Relaxed structures: Fm-3m Co2MnSn(111) on Fm-3m CoSi2(111)

3 cells of Co2MnSn(111) on 4 of CoSi2(111), with [11-2] along [10-1]; the film is strained by +3.3% and +3.3% in the plane and −3.6% along its normal. The learned potential PET-MAD placed the film on the substrate, for up to three pairs of terminations. DFT then relaxed up to 6 Å on each side of the interface, with the rest of the substrate held and the rest of the film rigid, and the same atoms of each slab alone.

The interface (40 Co, 12 Mn, 32 Si and 12 Sn atoms), relaxed in r2SCAN+rVV10:
96
Lattice="7.5065 0 0 -3.7533 6.5009 0 0 0 38.4" pbc="T T F"
Si -0.005 2.168 7.064
Si 3.748 2.168 7.064
Si -1.882 5.418 7.064
Si 1.871 5.418 7.064
Co 1.873 3.248 7.681
Co 5.626 3.248 7.681
Co -0.004 6.499 7.681
Co 3.749 6.499 7.681
Si 1.873 1.083 8.458
Si 5.626 1.083 8.458
Si -0.004 4.333 8.458
Si 3.749 4.333 8.458
Si 3.75 0.002 9.981
Si 7.504 0.002 9.981
Si 1.874 3.252 9.981
Si 5.627 3.252 9.981
Co 1.87 1.084 10.754
Co 5.623 1.084 10.754
Co -0.007 4.334 10.754
Co 3.747 4.334 10.754
Si -0.003 2.168 11.521
Si 3.75 2.168 11.521
Si -1.88 5.418 11.521
Si 1.873 5.418 11.521
Si 1.884 1.075 13.05
Si 5.641 1.067 13.053
Si 0.011 4.332 13.055
Si 3.755 4.328 13.055
Co -0.001 2.165 13.81
Co 3.768 2.157 13.809
Co -1.877 5.408 13.816
Co 1.881 5.412 13.835
Si 1.884 3.243 14.582
Si 5.632 3.246 14.601
Si 0 6.492 14.599
Si 3.752 6.499 14.601
Si 0.006 2.165 16.04
Si 3.766 2.15 16.043
Si -1.89 5.411 16.049
Si 1.879 5.407 16.099
Co 0.005 0.028 16.929
Co 1.908 3.208 16.89
Co 5.629 3.244 16.937
Co -0.037 6.483 16.926
Si 5.636 1.035 17.599
Si 3.715 4.336 17.615
Si 0.031 4.359 17.598
Si 1.874 1.075 17.962
Co 3.838 2.082 18.414
Co 0.018 2.275 18.388
Co -1.981 5.381 18.405
Mn 2.15 3.49 19.361
Mn 7.034 0.209 19.483
Co 5.622 3.244 19.519
Mn 0.084 5.99 19.486
Co 1.881 1.095 20.276
Co 1.965 5.284 20.899
Sn 4.41 1.378 21.207
Sn 0.314 3.126 21.189
Sn -2.825 5.282 21.173
Co 2.914 3.414 21.937
Co 6.894 0.902 22.007
Co -0.445 5.56 22.025
Mn 1.858 1.127 22.902
Mn -1.897 3.295 22.949
Mn 1.806 5.549 23.159
Co 0.6 3.31 23.741
Co -3.153 5.469 23.738
Co 4.34 1.171 23.765
Sn -0.655 1.147 24.64
Sn 3.098 3.314 24.64
Sn -0.655 5.481 24.64
Co 1.847 1.147 25.466
Co -1.906 3.314 25.466
Co 1.847 5.481 25.466
Mn 4.35 1.147 26.292
Mn 0.596 3.314 26.292
Mn -3.157 5.481 26.292
Co -0.655 1.147 27.118
Co 3.098 3.314 27.118
Co -0.655 5.481 27.118
Sn 1.847 1.147 27.944
Sn -1.906 3.314 27.944
Sn 1.847 5.481 27.944
Co 4.35 1.147 28.77
Co 0.596 3.314 28.77
Co -3.157 5.481 28.77
Mn -0.655 1.147 29.596
Mn 3.098 3.314 29.596
Mn -0.655 5.481 29.596
Co 1.847 1.147 30.421
Co -1.906 3.314 30.421
Co 1.847 5.481 30.421
Sn 4.35 1.147 31.247
Sn 0.596 3.314 31.247
Sn -3.157 5.481 31.247

The strained slab of Fm-3m Co2MnSn(111) alone (24 Co, 12 Mn and 12 Sn atoms), relaxed in r2SCAN+rVV10:
48
Lattice="7.5065 0 0 -3.7533 6.5009 0 0 0 25.6" pbc="T T F"
Co 3.88 1.079 6.542
Co 0.875 2.814 6.542
Co -2.894 5.817 6.573
Mn 6.649 1.043 7.337
Mn 3.257 3.47 7.321
Mn -0.541 5.194 7.337
Co 1.914 1.143 7.765
Co 5.614 3.216 8.081
Co 1.859 5.384 8.082
Sn 4.368 1.056 9.04
Sn 0.611 3.225 9.04
Sn -3.121 5.425 9.031
Co 6.864 1.068 9.827
Co 3.129 3.248 9.819
Co -0.626 5.393 9.827
Mn 1.873 1.072 10.662
Mn 5.62 3.237 10.673
Mn 1.874 5.4 10.673
Co 4.373 1.071 11.547
Co 0.622 3.237 11.546
Co 4.376 5.407 11.541
Sn 6.877 1.071 12.387
Sn 3.123 3.238 12.387
Sn -0.63 5.405 12.387
Co 1.872 1.071 13.213
Co 5.625 3.238 13.213
Co 1.872 5.405 13.213
Mn 4.374 1.071 14.039
Mn 0.621 3.238 14.039
Mn 4.374 5.405 14.039
Co 6.877 1.071 14.865
Co 3.123 3.238 14.865
Co -0.63 5.405 14.865
Sn 1.872 1.071 15.691
Sn 5.625 3.238 15.691
Sn 1.872 5.405 15.691
Co 4.374 1.071 16.517
Co 0.621 3.238 16.517
Co 4.374 5.405 16.517
Mn 6.877 1.071 17.343
Mn 3.123 3.238 17.343
Mn -0.63 5.405 17.343
Co 1.872 1.071 18.169
Co 5.625 3.238 18.169
Co 1.872 5.405 18.169
Sn 4.374 1.071 18.995
Sn 0.621 3.238 18.995
Sn 4.374 5.405 18.995
